Relaxed crystal structures

Ru2Zn3Sn2 (Pnma), relaxed in r2SCAN+rVV10:
{"group": "Pnma", "cell": {"a": 8.186, "b": 4.125, "c": 13.681}, "sites": [["Ru", "4c", 0.0406, 0.25, 0.1444], ["Ru", "4c", 0.1495, 0.25, 0.3692], ["Zn", "4c", 0.1583, 0.25, 0.8688], ["Zn", "4c", 0.4123, 0.25, 0.7574], ["Zn", "4c", 0.4677, 0.25, 0.9589], ["Sn", "4c", 0.3443, 0.25, 0.1959], ["Sn", "4c", 0.353, 0.25, 0.5231]]}

Rh3Sn2S2 (R-3m), relaxed in LDA:
{"group": "R-3m", "cell": {"a": 5.584, "c": 13.174}, "sites": [["Rh", "9d", 0.5, 0, 0.5], ["Sn", "3a", 0, 0, 0], ["Sn", "3b", 0, 0, 0.5], ["S", "6c", 0, 0, 0.2891]]}

La3Al2Sn2 (Immm), relaxed in r2SCAN+rVV10:
{"group": "Immm", "cell": {"a": 4.407, "b": 4.606, "c": 19.918}, "sites": [["La", "2a", 0, 0, 0], ["La", "4j", 0.5, 0, 0.1868], ["Al", "4i", 0, 0, 0.4369], ["Sn", "4j", 0.5, 0, 0.3589]]}

Ca3Ir2Sn2 (Pbcm), relaxed in r2SCAN+rVV10:
{"group": "Pbcm", "cell": {"a": 5.86, "b": 8.096, "c": 14.034}, "sites": [["Ca", "4d", 0.1171, 0.2471, 0.25], ["Ca", "8e", 0.3475, 0.6047, 0.593], ["Ir", "8e", 0.1394, 0.5344, 0.0919], ["Sn", "4c", 0.1303, 0.25, 0], ["Sn", "4d", 0.3728, 0.5912, 0.25]]}

Pt2Zn3Sn2 (P63/mmc), relaxed in r2SCAN+rVV10:
{"group": "P6_3/mmc", "cell": {"a": 4.322, "c": 15.51}, "sites": [["Pt", "2a", 0, 0, 0], ["Pt", "2c", "1/3", "2/3", 0.25], ["Zn", "2d", "1/3", "2/3", 0.75], ["Zn", "4e", 0, 0, 0.169], ["Sn", "4f", "1/3", "2/3", 0.0727]]}

Ac3Al2Sn2 (Immm), relaxed in r2SCAN+rVV10:
{"group": "Immm", "cell": {"a": 4.493, "b": 4.836, "c": 20.379}, "sites": [["Ac", "2a", 0, 0, 0], ["Ac", "4j", 0.5, 0, 0.1859], ["Al", "4i", 0, 0, 0.4376], ["Sn", "4j", 0.5, 0, 0.3609]]}

La3Cu2Sn2 (Immm), relaxed in r2SCAN+rVV10:
{"group": "Immm", "cell": {"a": 4.429, "b": 4.517, "c": 19.025}, "sites": [["La", "2a", 0, 0, 0], ["La", "4j", 0.5, 0, 0.3177], ["Cu", "4i", 0, 0, 0.4371], ["Sn", "4j", 0.5, 0, 0.1378]]}

Ni3Sn2S2 (R-3m), relaxed in r2SCAN+rVV10:
{"group": "R-3m", "cell": {"a": 5.461, "c": 13.016}, "sites": [["Ni", "9d", 0.5, 0, 0.5], ["Sn", "3a", 0, 0, 0], ["Sn", "3b", 0, 0, 0.5], ["S", "6c", 0, 0, 0.2806]]}

Mg2Ni3Sn2 (R3m), relaxed in r2SCAN+rVV10:
{"group": "R3m", "cell": {"a": 4.295, "c": 20.766}, "sites": [["Mg", "3a", 0, 0, 0], ["Mg", "3a", 0, 0, 0.4901], ["Ni", "3a", 0, 0, 0.125], ["Ni", "3a", 0, 0, 0.6164], ["Ni", "3a", 0, 0, 0.8711], ["Sn", "3a", 0, 0, 0.2487], ["Sn", "3a", 0, 0, 0.7436]]}

Sr3Ir2Sn2 (Pbcm), relaxed in r2SCAN+rVV10:
{"group": "Pbcm", "cell": {"a": 6.181, "b": 8.399, "c": 14.325}, "sites": [["Sr", "4d", 0.1288, 0.2381, 0.25], ["Sr", "8e", 0.3517, 0.605, 0.5941], ["Ir", "8e", 0.1323, 0.5309, 0.0906], ["Sn", "4c", 0.1156, 0.25, 0], ["Sn", "4d", 0.3498, 0.587, 0.25]]}

Sr3Al2Sn2 (Immm), relaxed in r2SCAN+rVV10:
{"group": "Immm", "cell": {"a": 4.479, "b": 4.956, "c": 19.871}, "sites": [["Sr", "2a", 0, 0, 0], ["Sr", "4j", 0.5, 0, 0.1828], ["Al", "4i", 0, 0, 0.4366], ["Sn", "4j", 0.5, 0, 0.3589]]}

Ba3Al2Sn2 (Immm), relaxed in r2SCAN+rVV10:
{"group": "Immm", "cell": {"a": 4.595, "b": 5.249, "c": 20.614}, "sites": [["Ba", "2a", 0, 0, 0], ["Ba", "4j", 0.5, 0, 0.1826], ["Al", "4i", 0, 0, 0.4383], ["Sn", "4j", 0.5, 0, 0.3641]]}

Mg2Zn3Sn2 (R3m), relaxed in r2SCAN+rVV10:
{"group": "R3m", "cell": {"a": 4.703, "c": 22.248}, "sites": [["Mg", "3a", 0, 0, 0], ["Mg", "3a", 0, 0, 0.4905], ["Zn", "3a", 0, 0, 0.1229], ["Zn", "3a", 0, 0, 0.6195], ["Zn", "3a", 0, 0, 0.8736], ["Sn", "3a", 0, 0, 0.2504], ["Sn", "3a", 0, 0, 0.7446]]}

Y3Al2Sn2 (Immm), relaxed in r2SCAN+rVV10:
{"group": "Immm", "cell": {"a": 4.242, "b": 4.352, "c": 19.076}, "sites": [["Y", "2a", 0, 0, 0], ["Y", "4j", 0.5, 0, 0.1852], ["Al", "4i", 0, 0, 0.4355], ["Sn", "4j", 0.5, 0, 0.3502]]}
